Relaxed structures from a DFT study of an O vacancy near the interface of amorphous HfO2 on amorphous InGa3Zn2O8

They can include metastable forms and reference structures, such as a clean host or a free molecule. Learned potentials proposed many of the starting structures, and made any amorphous part.

A periodic cell (Ga30Hf40In10O159Zn20, charge +1, net moment 1 μB), relaxed in HSE06:
259
Lattice="11 0 0 0 11 0 0 0 25.96" pbc="T T T"
Ga 0.861 4.876 0.164
O 0.601 1.376 0.415
Ga 1.799 9.402 0.571
O 4.254 0.023 0.666
O 4.447 5.773 0.761
O 0.497 8.113 0.824
O 10.242 5.87 0.945
Zn 4.717 1.926 0.974
O 3.425 8.485 0.99
In 9.736 2.487 1.121
O 7.738 9.995 1.246
O 7.131 5.891 1.645
Zn 7.133 8.035 1.593
Zn 7.271 0.881 1.662
O 1.772 5.541 1.69
In 9.792 9.88 1.792
O 1.036 10.417 1.946
Zn 5.591 4.623 2.013
O 6.162 2.674 2.131
Ga 4.49 9.787 2.088
Ga 1.37 1.336 2.158
O 3.113 2.074 2.198
Ga 0.47 6.804 2.244
O 9.022 7.795 2.297
O 0.522 3.066 2.412
Ga 8.845 5.697 2.398
O 9.286 0.907 2.514
O 8.9 3.824 2.587
In 3.434 6.833 2.591
Zn 2.56 3.889 2.724
O 5.333 8.032 2.823
O 5.775 0.044 2.918
O 1.642 7.875 3.18
O 4.168 4.968 3.421
O 3.324 10.171 3.473
Zn 7.466 3.005 3.565
O 10.437 5.906 3.602
Zn 4.024 1.016 3.684
Ga 1.461 9.698 3.737
Ga 0.032 4.108 3.886
O 10.361 9.66 3.913
O 1.112 0.784 4.104
O 7.824 6.251 4.224
Ga 6.304 7.479 4.286
In 9.338 7.887 4.44
Ga 6.74 10.586 4.377
In 10.016 0.811 4.546
O 1.773 4.309 4.553
O 7.397 8.926 4.601
O 7.945 0.885 5.011
O 3.3 6.887 4.978
O 10.155 2.986 5.05
O 6.51 3.63 5.056
O 3.637 1.97 5.249
Ga 3.323 5.075 5.207
Ga 7.101 5.21 5.643
O 1.565 9.376 5.615
O 5.693 0.06 5.843
O 5.83 6.574 5.789
In 1.891 1.217 6.023
Zn 5.006 2.915 6.137
Ga 2.671 8.05 6.154
O 9.78 7.849 6.452
O 10.658 0.285 6.603
Ga 7.201 0.877 6.733
Ga 10.446 3.409 6.812
O 4.032 4.518 6.824
Zn 0.001 9.322 6.792
Ga 4.512 10.071 6.835
O 8.062 5.064 7.175
O 1.047 2.609 7.291
O 10.625 5.157 7.263
O 3.042 0.024 7.424
O 6.266 2.231 7.51
Zn 5.681 7.433 7.455
Ga 9.202 6.524 7.625
O 9.134 2.391 7.662
O 2.037 7.448 7.765
O 5.764 9.325 7.902
O 8.118 10.785 7.928
Ga 9.77 0.7 8.204
Zn 0.952 5.886 8.347
O 7.565 7.389 8.316
In 7.695 3.567 8.665
Ga 4.175 4.716 8.739
O 0.471 9.745 8.705
Ga 7.511 9.202 8.794
O 4.56 6.662 8.88
Ga 2.237 10.333 8.946
Zn 1.722 2.645 9.019
Zn 5.362 1.793 9.169
O 3.718 2.922 9.156
O 10.265 6.829 9.245
O 6.001 4.601 9.451
Ga 2.879 7.382 9.48
O 2.409 5.452 9.623
O 3.46 9.164 9.663
O 1.909 0.783 9.977
O 9.832 0.946 10.039
Ga 10.771 8.631 10.035
O 7.096 2.086 10.117
O 8.987 9.231 10.101
In 6.354 6.573 10.16
O 8.851 4.155 10.447
O 6.445 8.878 10.395
O 4.74 0.587 10.469
O 1.376 7.783 10.647
Ga 9.558 5.85 10.713
O 1.114 3.147 10.757
Ga 4.855 9.805 10.758
Ga 8.237 0.943 11.005
Zn 0.418 0.397 11.101
In 3.3 1.942 11.185
O 8.134 6.83 11.198
Ga 1.862 4.774 11.434
Zn 7.308 3.508 11.611
O 3.553 3.963 11.712
O 10.981 5.298 11.721
Ga 7.962 8.806 11.654
O 5.122 6.65 11.848
O 0.097 9.56 11.858
In 10.312 3.115 12.065
O 7.649 10.679 12.187
O 8.388 2.082 12.498
Ga 4.73 5.038 12.532
Ga 1.158 8.001 12.518
O 4.649 9.393 12.479
O 0.041 1.257 12.807
O 2.137 6.278 12.843
O 2.907 0.927 12.927
O 6.241 4.119 12.991
Zn 5.761 7.98 13.223
O 1.295 3.676 13.345
O 10.632 7.376 13.44
O 7.651 8.254 13.354
Zn 10.426 10.393 13.473
Zn 3.484 10.184 13.675
O 9.724 4.17 13.834
Hf 0.274 5.483 13.893
Hf 7.434 0.774 14.101
Hf 1.609 1.893 14.108
O 2.147 8.597 14.053
O 4.321 5.229 14.376
Zn 8.956 7.46 14.534
O 5.76 2.012 14.725
Hf 3.199 6.902 14.731
O 8.963 10.669 14.717
O 4.951 7.904 14.979
Hf 5.754 4.001 15.062
O 0.581 10.791 15.053
O 8.493 2.109 15.34
O 6.148 10.6 15.279
O 1.685 5.652 15.386
O 3.063 2.423 15.5
O 7.347 5.03 15.617
O 10.097 5.917 15.631
O 3.313 10.565 15.555
O 0.434 2.19 15.749
Hf 9.151 4.061 15.833
Hf 9.976 0.841 16.098
Hf 4.626 0.968 16.124
O 7.979 7.88 16.153
Hf 1.584 9.44 16.179
Hf 6.186 8.841 16.44
O 2.73 7.674 16.608
O 0.013 8.087 16.713
Hf 1.849 2.979 17.15
O 5.422 3.96 17.054
O 10.973 4.096 17.077
Hf 0.687 6.177 17.09
O 10.143 10.37 17.485
O 5.968 1.209 17.614
O 5.509 7.177 17.574
O 8.462 4.263 17.75
Hf 9.151 8.482 17.742
Hf 6.864 5.6 17.825
O 9.557 1.828 17.87
O 3.517 1.865 17.886
O 4.958 9.707 17.917
O 7.507 9.681 17.896
O 2.17 10.064 17.915
O 2.187 4.816 18.018
Hf 3.704 8.072 18.447
O 1.079 1.759 18.55
O 8.26 6.836 18.691
Hf 5.286 2.828 18.811
Hf 10.078 3.641 18.923
O 10.771 5.754 18.928
O 1.679 7.505 19
Hf 10.098 0.414 19.236
Hf 6.419 10.93 19.203
Hf 2.693 0.491 19.314
O 6.135 4.726 19.464
O 10.148 8.429 19.546
O 3.852 6.423 19.661
O 6.922 2.09 19.808
Hf 1.794 5.616 19.923
O 4.64 0.938 19.986
O 3.291 9.409 20.099
O 8.375 10.807 20.086
O 0.798 10.781 20.172
O 0.759 3.887 20.331
O 8.905 4.525 20.326
O 9.913 2.063 20.44
O 4.201 3.448 20.441
Hf 9.468 6.514 20.458
Hf 0.978 8.771 20.505
O 6.145 9.758 20.907
O 2.384 1.584 21.131
Hf 4.733 5.335 21.193
Hf 7.556 3.311 21.267
O 0.411 6.793 21.277
O 8.061 7.702 21.327
Hf 0.587 2.272 21.523
O 2.664 5.618 21.753
Hf 8.106 9.652 21.772
Hf 4.385 9.067 21.876
O 10.27 9.49 21.915
Hf 4.213 2.017 22
O 6.623 4.951 22.015
O 5.279 7.202 22.007
O 2.28 8.457 22.143
O 6.215 2.186 22.518
O 4.266 10.982 22.543
O 9.119 5.78 22.557
O 8.686 2.82 22.891
O 4.219 3.98 22.903
Hf 7.209 6.737 22.958
O 0.502 3.463 23.125
Hf 1.621 6.793 23.066
O 0.434 0.95 23.241
O 7.098 8.791 23.414
O 8.671 10.768 23.468
Hf 10.664 10.168 23.719
Hf 9.696 4.335 23.801
O 3.163 1.725 24.034
O 0.328 8.228 23.957
O 4.211 8.931 24.033
Hf 7.089 2.273 24.405
O 3.064 6.373 24.428
O 0.284 5.815 24.512
O 5.738 6.011 24.478
Hf 3.926 10.876 24.566
O 6.093 0.368 24.72
Hf 1.268 2.179 24.686
Hf 4.112 4.511 24.771
O 8.366 6.852 24.799
O 8.033 4.031 24.966
O 1.919 10.338 24.978
Hf 7.492 9.969 25.073
O 5.415 3.065 25.413
Hf 10.178 7.399 25.375
Hf 4.566 7.472 25.394
O 10.658 3.525 25.526
O 2.314 3.834 25.482
O 9.625 9.478 25.485
Zn 7.198 5.543 25.741
O 8.212 1.431 25.916
O 6.197 8.492 25.915

A periodic cell (Ga30Hf40In10O159Zn20, charge +1, net moment 1 μB), relaxed in HSE06:
259
Lattice="11 0 0 0 11 0 0 0 25.96" pbc="T T T"
Ga 0.86 4.878 0.137
O 0.614 1.35 0.412
Ga 1.815 9.409 0.551
O 4.24 0.044 0.657
O 4.479 5.785 0.774
O 10.275 5.86 0.95
O 0.569 8.078 0.862
Zn 4.725 1.938 1.001
O 3.449 8.503 0.976
In 9.761 2.474 1.118
O 7.736 10.028 1.236
Zn 7.143 8.068 1.588
Zn 7.269 0.911 1.659
O 1.8 5.527 1.656
O 7.142 5.883 1.66
In 9.778 9.92 1.804
Zn 5.604 4.618 2.042
O 1.057 10.396 1.952
Ga 4.473 9.827 2.098
Ga 1.394 1.31 2.167
O 3.127 2.075 2.219
O 6.207 2.709 2.15
O 9.035 7.813 2.228
Ga 0.557 6.8 2.274
O 0.516 3.03 2.38
Ga 8.875 5.762 2.386
In 3.501 6.788 2.483
O 9.258 0.947 2.563
Zn 2.492 3.882 2.671
O 9.015 3.879 2.65
O 5.316 8.043 2.833
O 5.768 0.091 2.88
O 1.778 7.804 3.29
O 4.119 4.96 3.44
O 3.319 10.234 3.488
Zn 7.524 3.066 3.573
O 10.481 5.964 3.598
Ga 1.484 9.712 3.75
Zn 4.054 1.061 3.768
Ga 10.89 4.072 3.811
O 10.384 9.676 3.882
O 1.126 0.789 4.126
O 7.903 6.282 4.206
Ga 6.375 7.522 4.25
Ga 6.747 10.608 4.331
In 9.381 7.907 4.423
O 7.473 8.964 4.449
O 1.657 4.246 4.494
In 9.992 0.836 4.616
O 6.572 3.728 5.041
O 7.929 0.781 5.149
O 10.107 3.003 5.088
O 3.659 2.255 5.216
Ga 3.256 4.725 5.197
O 3.249 6.618 5.416
O 1.425 9.277 5.609
Ga 7.197 5.283 5.673
O 5.549 10.912 5.709
O 5.989 6.685 5.781
In 1.941 1.314 6.022
Ga 2.069 7.722 6.099
Zn 5.19 2.905 6.178
O 9.83 7.876 6.432
O 10.823 0.442 6.633
Ga 10.53 3.507 6.816
Zn 10.847 9.471 6.826
Ga 7.039 0.511 6.877
O 4.161 4.54 6.876
Zn 4.546 6.645 6.943
Ga 4.576 9.949 6.99
O 1.206 2.812 7.246
O 10.645 5.27 7.222
O 8.065 5.112 7.251
O 3.014 10.966 7.321
O 6.367 2.127 7.494
Ga 9.173 6.622 7.664
O 9.347 2.526 7.831
O 8.441 10.659 7.815
O 1.88 7.395 7.859
Ga 9.853 0.794 8.247
O 5.986 10.357 8.162
O 7.587 7.531 8.292
Zn 0.861 5.811 8.529
In 7.703 3.515 8.653
O 0.423 9.762 8.719
O 4.461 6.594 8.841
Ga 7.543 9.29 8.827
Ga 4.174 4.579 8.912
Ga 2.208 10.308 8.861
Zn 1.725 2.606 9.025
Zn 5.423 1.509 9.12
O 3.758 2.783 9.15
O 10.229 6.844 9.313
O 6.018 4.581 9.481
Ga 2.835 7.356 9.518
O 3.503 9.147 9.507
O 2.381 5.393 9.697
O 1.934 0.741 9.941
In 6.362 6.648 9.935
O 9.86 0.956 10.108
O 7.124 2.004 10.082
Ga 10.747 8.658 10.075
O 8.969 9.273 10.202
O 6.402 8.866 10.374
O 8.836 4.128 10.487
O 4.782 0.573 10.632
O 1.387 7.825 10.664
Ga 4.811 9.776 10.746
O 1.127 3.083 10.774
Ga 9.502 5.844 10.765
Ga 8.24 0.881 11.033
Zn 0.475 0.414 11.132
In 3.325 1.917 11.186
O 8.061 6.818 11.175
Ga 1.859 4.705 11.506
Zn 7.249 3.454 11.558
O 3.599 3.952 11.662
O 10.961 5.264 11.716
O 5.138 6.629 11.705
Ga 7.898 8.757 11.675
O 0.128 9.579 11.889
In 10.253 3.096 12.014
O 7.592 10.646 12.22
O 4.462 9.251 12.419
O 8.343 2.051 12.508
Ga 4.783 5.051 12.461
Ga 1.146 8.007 12.539
O 0.023 1.283 12.827
O 2.868 0.915 12.931
O 2.115 6.293 12.853
O 6.253 4.1 12.978
Zn 5.684 7.914 13.157
O 1.352 3.716 13.314
O 10.582 7.359 13.402
O 7.57 8.209 13.372
Zn 10.413 10.407 13.477
Zn 3.464 10.175 13.671
O 9.753 4.124 13.837
Hf 0.256 5.481 13.884
Hf 7.417 0.774 14.096
Hf 1.601 1.929 14.091
O 2.098 8.582 14.104
O 4.33 5.245 14.311
Zn 8.915 7.437 14.522
O 5.743 2.012 14.72
Hf 3.18 6.885 14.727
O 8.946 10.663 14.719
Hf 5.739 4.004 15.033
O 4.928 7.901 14.956
O 0.558 10.78 15.068
O 8.485 2.105 15.345
O 6.12 10.597 15.269
O 1.673 5.626 15.384
O 3.058 2.43 15.497
O 3.301 10.562 15.549
O 7.341 5.022 15.598
O 10.086 5.912 15.619
O 0.432 2.192 15.739
Hf 9.142 4.051 15.825
Hf 9.969 0.837 16.091
Hf 4.615 0.966 16.117
O 7.965 7.862 16.158
Hf 1.571 9.43 16.171
Hf 6.174 8.834 16.412
O 2.709 7.649 16.615
O 0 8.081 16.716
O 5.416 3.966 17.036
Hf 1.843 2.977 17.145
O 10.966 4.093 17.077
Hf 0.681 6.173 17.081
O 10.134 10.369 17.486
O 5.965 1.212 17.608
O 5.496 7.177 17.556
O 8.455 4.266 17.744
Hf 9.14 8.482 17.739
Hf 6.858 5.606 17.803
O 9.555 1.831 17.867
O 3.513 1.865 17.883
O 4.956 9.707 17.906
O 7.498 9.683 17.879
O 2.181 10.044 17.915
O 2.182 4.813 18.019
Hf 3.695 8.079 18.434
O 1.075 1.746 18.544
O 8.252 6.836 18.691
Hf 5.287 2.834 18.795
Hf 10.068 3.643 18.917
O 10.768 5.754 18.926
O 1.674 7.507 19.011
Hf 10.101 0.418 19.229
Hf 6.419 10.927 19.187
Hf 2.692 0.484 19.305
O 6.125 4.738 19.445
O 10.14 8.427 19.549
O 3.85 6.432 19.656
O 6.919 2.097 19.805
Hf 1.792 5.617 19.92
O 4.64 0.938 19.981
O 3.296 9.411 20.101
O 8.378 10.804 20.081
O 0.796 10.779 20.172
O 0.757 3.886 20.327
O 8.899 4.526 20.322
O 9.908 2.065 20.441
O 4.204 3.451 20.431
Hf 9.465 6.514 20.448
Hf 0.972 8.77 20.507
O 6.152 9.757 20.901
O 2.385 1.582 21.125
Hf 4.738 5.342 21.173
Hf 7.56 3.307 21.266
O 0.406 6.79 21.285
O 8.062 7.703 21.326
Hf 0.588 2.273 21.515
O 2.668 5.622 21.751
Hf 8.116 9.65 21.768
Hf 4.393 9.072 21.861
O 10.281 9.476 21.927
Hf 4.219 2.015 21.978
O 6.624 4.954 22.003
O 5.282 7.204 22.009
O 2.276 8.461 22.148
O 6.217 2.191 22.526
O 4.28 10.986 22.536
O 9.113 5.776 22.552
O 8.684 2.819 22.898
O 4.224 3.978 22.895
Hf 7.217 6.736 22.954
O 0.504 3.46 23.123
Hf 1.621 6.796 23.063
O 0.44 0.946 23.237
O 7.102 8.793 23.411
O 8.69 10.755 23.479
Hf 10.684 10.161 23.727
Hf 9.699 4.34 23.798
O 3.168 1.729 24.024
O 0.343 8.227 23.995
O 4.22 8.943 24.026
Hf 7.093 2.289 24.408
O 3.068 6.372 24.435
O 0.276 5.819 24.507
O 5.744 6.01 24.478
Hf 3.939 10.893 24.557
O 6.11 0.373 24.726
Hf 1.271 2.17 24.681
Hf 4.115 4.507 24.752
O 8.387 6.865 24.804
O 8.032 4.051 24.963
O 1.926 10.342 24.962
Hf 7.506 9.971 25.067
O 5.415 3.07 25.428
Hf 10.19 7.407 25.422
Hf 4.582 7.487 25.362
O 10.664 3.513 25.518
O 2.32 3.831 25.474
O 9.658 9.49 25.521
Zn 7.207 5.565 25.749
O 8.226 1.462 25.926
O 6.218 8.486 25.906

A periodic cell (Ga30Hf40In10O159Zn20), relaxed in HSE06:
259
Lattice="11 0 0 0 11 0 0 0 25.96" pbc="T T T"
Ga 0.873 4.862 0.178
O 0.62 1.366 0.431
O 4.264 0.012 0.647
Ga 1.818 9.383 0.578
O 4.479 5.716 0.712
O 0.595 8.024 0.753
O 10.253 5.838 0.94
Zn 4.718 1.913 0.992
O 3.448 8.462 0.993
In 9.749 2.47 1.137
O 7.766 9.974 1.245
Zn 7.188 8.031 1.589
Zn 7.279 0.871 1.67
O 1.795 5.529 1.702
O 7.162 5.92 1.654
In 9.806 9.9 1.835
O 1.002 10.38 1.937
Zn 5.598 4.633 2.013
O 6.158 2.688 2.127
Ga 4.515 9.774 2.067
Ga 1.376 1.321 2.19
O 3.122 2.059 2.208
Ga 0.47 6.794 2.227
O 9.129 7.803 2.273
O 0.525 3.061 2.414
Ga 8.872 5.662 2.409
O 9.265 0.91 2.555
O 8.876 3.798 2.563
Zn 2.6 3.883 2.726
In 3.411 6.865 2.677
O 5.332 8.015 2.808
O 5.8 0.035 2.884
O 1.605 7.885 3.18
O 4.189 4.994 3.417
O 3.316 10.165 3.413
Zn 7.458 3 3.57
O 10.46 5.874 3.594
Zn 4.044 0.971 3.714
Ga 1.465 9.701 3.771
Ga 0.081 4.095 3.907
O 10.386 9.677 3.969
O 1.117 0.78 4.094
O 7.88 6.235 4.224
Ga 6.345 7.454 4.239
In 9.386 7.879 4.435
Ga 6.766 10.558 4.352
O 1.819 4.291 4.549
O 7.451 8.892 4.482
In 9.996 0.822 4.616
O 3.252 6.882 5
O 7.926 0.795 5.116
O 10.171 3.001 5.071
O 6.541 3.649 5.061
O 3.673 1.967 5.245
Ga 3.353 5.076 5.226
O 1.672 9.383 5.637
Ga 7.126 5.222 5.659
O 5.829 6.553 5.72
O 5.622 10.839 5.766
In 1.94 1.179 6.046
Zn 5.064 2.874 6.143
Ga 2.864 8.118 6.245
O 9.793 7.897 6.45
O 10.828 0.359 6.61
Ga 10.547 3.447 6.823
O 4.095 4.504 6.824
Zn 0.076 9.339 6.774
Ga 7.031 0.571 6.864
Ga 4.585 9.934 7.038
O 10.618 5.225 7.189
O 1.185 2.71 7.253
O 8.007 5.158 7.253
Zn 5.453 7.492 7.322
O 3.086 0.019 7.456
O 6.33 2.17 7.476
Ga 9.176 6.59 7.596
O 9.312 2.481 7.786
O 2.017 7.494 7.778
O 8.389 10.683 7.809
Ga 9.866 0.741 8.204
O 7.334 7.619 8.169
Zn 0.947 5.925 8.282
O 5.934 10.443 8.264
In 7.689 3.504 8.627
Ga 4.212 4.656 8.738
O 0.458 9.784 8.715
O 4.532 6.654 8.841
Ga 7.487 9.354 8.842
Ga 2.238 10.342 8.943
Zn 1.77 2.644 9.014
Zn 5.391 1.503 9.096
O 3.777 2.861 9.159
O 10.188 6.862 9.217
O 6.028 4.602 9.459
Ga 2.858 7.382 9.476
O 2.383 5.451 9.599
O 3.493 9.169 9.64
O 1.945 0.786 10.001
Ga 10.744 8.67 10.033
O 9.855 0.936 10.073
O 7.114 2.016 10.071
In 6.324 6.622 10.067
O 8.956 9.248 10.145
O 6.402 8.872 10.418
O 8.835 4.13 10.466
O 1.347 7.805 10.631
O 4.802 0.629 10.684
O 1.078 3.154 10.732
Ga 9.522 5.84 10.681
Ga 4.838 9.83 10.8
Ga 8.247 0.912 11.012
Zn 0.454 0.436 11.13
O 8.094 6.829 11.129
In 3.341 1.973 11.194
Ga 1.825 4.783 11.395
Zn 7.224 3.463 11.537
O 3.523 3.996 11.688
O 10.957 5.327 11.695
Ga 7.924 8.775 11.664
O 5.117 6.651 11.797
O 0.108 9.589 11.867
In 10.255 3.125 12.009
O 7.645 10.655 12.207
O 8.333 2.074 12.497
Ga 4.723 5.054 12.494
Ga 1.138 8.021 12.512
O 4.55 9.333 12.491
O 0.006 1.294 12.829
O 2.112 6.313 12.831
O 2.861 0.949 12.933
O 6.204 4.089 12.959
Zn 5.716 7.954 13.208
O 1.3 3.724 13.316
O 10.599 7.394 13.425
O 7.609 8.2 13.352
Zn 10.404 10.406 13.47
Zn 3.443 10.212 13.677
O 9.724 4.163 13.813
Hf 0.254 5.501 13.865
Hf 7.42 0.782 14.087
Hf 1.588 1.955 14.084
O 2.11 8.606 14.077
O 4.308 5.244 14.344
Zn 8.935 7.456 14.535
O 5.745 2.01 14.716
Hf 3.175 6.907 14.717
O 8.935 10.665 14.719
Hf 5.728 4.002 15.033
O 4.932 7.899 14.983
O 0.535 10.759 15.068
O 8.49 2.109 15.333
O 6.125 10.6 15.276
O 1.664 5.654 15.366
O 3.055 2.445 15.495
O 7.327 5.025 15.586
O 10.08 5.918 15.613
O 3.292 10.576 15.563
O 0.436 2.168 15.748
Hf 9.133 4.063 15.806
Hf 9.962 0.83 16.095
Hf 4.615 0.973 16.118
O 7.962 7.874 16.156
Hf 1.568 9.433 16.174
Hf 6.169 8.841 16.431
O 2.709 7.658 16.608
O 10.995 8.079 16.718
O 5.414 3.945 17.032
Hf 1.84 2.968 17.146
O 10.96 4.088 17.058
Hf 0.675 6.169 17.075
O 10.119 10.364 17.493
O 5.959 1.201 17.613
O 5.494 7.171 17.567
O 8.45 4.26 17.725
Hf 9.136 8.475 17.745
Hf 6.85 5.598 17.806
O 9.547 1.821 17.872
O 3.507 1.857 17.883
O 4.947 9.698 17.919
O 7.491 9.673 17.897
O 2.163 10.049 17.918
O 2.175 4.809 18.007
Hf 3.689 8.066 18.442
O 1.068 1.745 18.55
O 8.247 6.825 18.685
Hf 5.283 2.824 18.802
Hf 10.064 3.634 18.906
O 10.761 5.743 18.915
O 1.668 7.498 19
Hf 10.095 0.41 19.239
Hf 6.411 10.922 19.204
Hf 2.687 0.479 19.313
O 6.106 4.734 19.435
O 10.139 8.415 19.546
O 3.837 6.417 19.659
O 6.917 2.088 19.805
Hf 1.786 5.608 19.916
O 4.635 0.927 19.983
O 3.286 9.4 20.1
O 8.371 10.8 20.087
O 0.794 10.771 20.173
O 0.747 3.878 20.322
O 8.885 4.513 20.299
O 9.899 2.06 20.445
O 4.198 3.434 20.434
Hf 9.464 6.496 20.449
Hf 0.97 8.759 20.508
O 6.147 9.746 20.911
O 2.378 1.581 21.131
Hf 4.733 5.32 21.183
Hf 7.575 3.282 21.277
O 0.408 6.777 21.27
O 8.064 7.686 21.32
Hf 0.58 2.271 21.526
O 2.658 5.594 21.745
Hf 8.111 9.634 21.772
Hf 4.383 9.049 21.876
O 10.272 9.483 21.907
Hf 4.213 2.008 21.999
O 6.629 4.928 21.991
O 5.285 7.186 21.995
O 2.283 8.435 22.141
O 6.221 2.165 22.517
O 9.121 5.744 22.533
O 4.262 10.968 22.535
O 8.694 2.805 22.907
O 4.231 3.971 22.896
Hf 7.217 6.71 22.953
O 0.496 3.453 23.129
Hf 1.627 6.768 23.065
O 0.436 0.937 23.245
O 7.128 8.763 23.42
O 8.681 10.752 23.469
Hf 10.672 10.149 23.719
Hf 9.693 4.334 23.824
O 0.316 8.203 23.925
O 3.161 1.711 24.026
O 4.229 8.913 24.033
Hf 7.093 2.247 24.411
O 3.08 6.362 24.416
O 0.295 5.793 24.509
O 5.761 6.002 24.456
Hf 3.928 10.86 24.56
O 6.107 0.34 24.709
Hf 1.268 2.166 24.694
Hf 4.124 4.493 24.779
O 8.396 6.791 24.781
O 8.027 4.008 24.981
O 1.926 10.315 24.977
Hf 7.509 9.952 25.076
O 5.415 3.027 25.398
Hf 4.579 7.448 25.404
Hf 10.197 7.388 25.375
O 10.666 3.506 25.532
O 2.32 3.822 25.477
O 9.649 9.455 25.487
Zn 7.199 5.532 25.75
O 8.22 1.403 25.924
O 6.22 8.469 25.914
